Relaxed surfaces of SbPd5Mg5 (P3m1)

Miller indices refer to the conventional cell with roughly a = 4.4 Å, c = 10.8 Å. A slab's termination, or an adsorbate's site, needn't be the most stable one. Unless it was free, the lattice is the bulk crystal's, which may come from another functional.

A (0001) slab (5 Mg, 5 Pd and 1 Sb atoms), relaxed in r2SCAN+rVV10 with the first 3 atoms held:
11
Lattice="4.4423 0 0 -2.2211 3.8471 0 0 0 23.5226" pbc="T T F"
Mg 0 2.565 10.884
Pd 2.221 1.282 11.733
Mg 0 0 12.662
Sb 0 0 7.236
Pd 0 2.565 8.207
Mg 2.221 1.282 8.981
Pd 0 0 9.966
Pd 0 2.565 13.597
Mg 2.221 1.282 14.523
Pd 0 0 15.289
Mg 0 2.565 16.29
